Relaxed structures from a DFT study of Si2Cl6 adsorbed on hydroxylated rutile SnO2(110), with 4.7 terminal OH and 4.7 bridging OH per nm²

They can include metastable forms and reference structures, such as a clean host or a free molecule. Learned potentials proposed many of the starting structures, and made any amorphous part.

A slab (H24O108Sn48), relaxed in r2SCAN+rVV10 with the first 90 atoms held:
180
Lattice="11.7086 0 0 4.0184 10.9974 0 0 0 32" pbc="T T F"
H 0.828 0.143 5.003
H 3.453 1.976 5.006
H 6.062 3.806 5
H 8.692 5.643 5.003
H 11.317 7.475 5.007
H 13.927 9.304 5.001
O 2.922 1.295 5.444
O 5.537 3.125 5.444
O 8.164 4.962 5.444
O 10.786 6.794 5.445
O 13.402 8.622 5.445
O 4.319 10.459 5.444
H 6.565 1.755 5.693
H 9.187 3.588 5.692
H 11.807 5.422 5.694
H 2.718 7.256 5.695
H 5.341 9.089 5.694
H 7.963 10.921 5.693
O 7.095 1.01 6.107
O 9.716 2.843 6.107
O 12.337 4.676 6.109
O 3.249 6.51 6.108
O 5.871 8.343 6.108
O 8.492 10.176 6.108
O 9.669 0.12 7.24
O 12.29 1.953 7.241
O 3.202 3.786 7.242
O 5.824 5.619 7.24
O 8.445 7.452 7.241
O 11.066 9.284 7.242
Sn 2.659 1.777 7.392
Sn 5.279 3.61 7.392
Sn 7.901 5.443 7.391
Sn 10.522 7.275 7.392
Sn 13.143 9.109 7.392
Sn 4.056 10.942 7.392
Sn 8.5 1.793 7.465
Sn 11.122 3.626 7.466
Sn 2.034 5.459 7.466
Sn 4.655 7.292 7.465
Sn 7.277 9.125 7.465
Sn 9.898 10.958 7.466
O 4.719 1.633 7.638
O 7.339 3.466 7.635
O 9.961 5.299 7.638
O 12.582 7.132 7.638
O 3.494 8.965 7.635
O 6.116 10.798 7.637
O 7.262 0.776 8.745
O 9.883 2.609 8.745
O 12.504 4.442 8.746
O 3.417 6.274 8.745
O 6.038 8.107 8.745
O 8.659 9.94 8.746
O 11.658 0.071 9.449
O 2.571 1.904 9.449
O 5.192 3.738 9.449
O 7.813 5.571 9.449
O 10.434 7.403 9.45
O 13.056 9.236 9.45
Sn 1.314 0.911 10.747
O 5.114 1.058 10.712
Sn 3.936 2.744 10.747
O 7.735 2.891 10.712
Sn 6.556 4.577 10.747
O 10.356 4.724 10.713
Sn 9.178 6.41 10.747
O 12.977 6.557 10.713
Sn 11.799 8.243 10.747
O 3.89 8.39 10.713
Sn 14.42 10.076 10.748
O 6.511 10.223 10.714
Sn 7.173 0.904 10.802
Sn 9.794 2.737 10.802
Sn 12.415 4.57 10.802
Sn 3.328 6.403 10.802
Sn 5.949 8.236 10.802
Sn 8.57 10.069 10.803
O 9.226 0.759 10.857
O 11.847 2.592 10.857
O 2.76 4.425 10.857
O 5.381 6.258 10.858
O 8.002 8.091 10.858
O 10.623 9.924 10.857
O 2.657 1.782 12.054
O 5.278 3.615 12.054
O 7.899 5.448 12.054
O 10.52 7.28 12.055
O 13.141 9.114 12.055
O 4.054 10.947 12.054
O 7.115 0.969 12.842
O 9.743 2.806 12.84
O 12.366 4.645 12.838
O 3.281 6.475 12.837
O 5.915 8.31 12.851
O 8.52 10.13 12.853
O 9.636 0.166 14.034
O 12.264 2.007 14.028
O 5.794 5.663 14.037
Sn 5.84 0.007 14.147
Sn 11.697 0.02 14.101
Sn 2.604 1.845 14.113
Sn 8.461 1.842 14.137
Sn 5.233 3.685 14.106
Sn 11.091 3.68 14.129
O 3.173 3.829 14.064
Sn 7.851 5.517 14.1
Sn 13.707 5.511 14.122
Sn 10.468 7.346 14.114
Sn 4.635 7.352 14.132
O 8.419 7.499 14.054
Sn 13.1 9.187 14.114
O 11.046 9.321 14.081
O 4.663 1.699 14.207
O 7.289 3.525 14.169
O 9.915 5.36 14.176
O 12.533 7.197 14.207
O 3.443 9.024 14.177
Sn 7.239 9.176 14.189
O 6.068 10.861 14.172
O 7.211 0.847 15.437
O 9.836 2.702 15.427
O 12.436 4.547 15.446
O 3.356 6.362 15.406
O 5.954 8.183 15.483
O 8.62 10.019 15.458
O 11.61 0.138 16.124
O 7.781 5.626 16.133
O 2.485 1.96 16.178
O 5.168 3.813 16.167
O 10.398 7.409 16.189
O 13.054 9.306 16.192
O 7.697 2.941 17.237
O 6.475 10.279 17.233
O 5.081 1.115 17.289
Sn 3.908 2.771 17.406
O 10.338 4.773 17.401
Sn 3.304 6.442 17.412
O 12.964 6.629 17.37
Sn 11.762 8.303 17.414
O 3.805 8.399 17.412
Sn 1.251 0.914 17.508
Sn 7.129 0.974 17.486
Sn 9.75 2.799 17.454
Sn 6.559 4.639 17.475
Sn 12.385 4.628 17.494
Sn 9.103 6.431 17.506
Sn 8.514 10.134 17.52
Sn 14.436 10.161 17.503
O 9.193 0.829 17.646
O 2.751 4.462 17.595
O 7.986 8.133 17.633
Sn 5.9 8.314 17.576
O 11.804 2.656 17.709
O 5.322 6.284 17.68
O 10.599 9.971 17.65
O 2.704 1.765 18.806
O 5.279 3.58 18.8
O 7.946 5.348 18.769
O 10.556 7.281 18.818
O 13.085 9.161 18.825
O 4.072 10.919 18.765
H 3.229 1.019 19.223
H 5.8 2.849 19.227
H 11.061 6.586 19.29
H 8.712 4.114 19.36
H 13.543 8.524 19.393
O 6.966 1.501 19.457
O 9.23 3.227 19.515
O 12.397 5.112 19.506
O 5.81 8.599 19.545
O 8.243 10.59 19.468
O 2.865 6.533 19.588
H 5.194 9.344 19.646
H 13.797 5.885 19.732
H 8.543 2.566 19.764
H 7.663 9.909 19.847
H 6.544 0.806 19.977
H 12.166 4.365 20.07
H 3.613 6.307 20.157
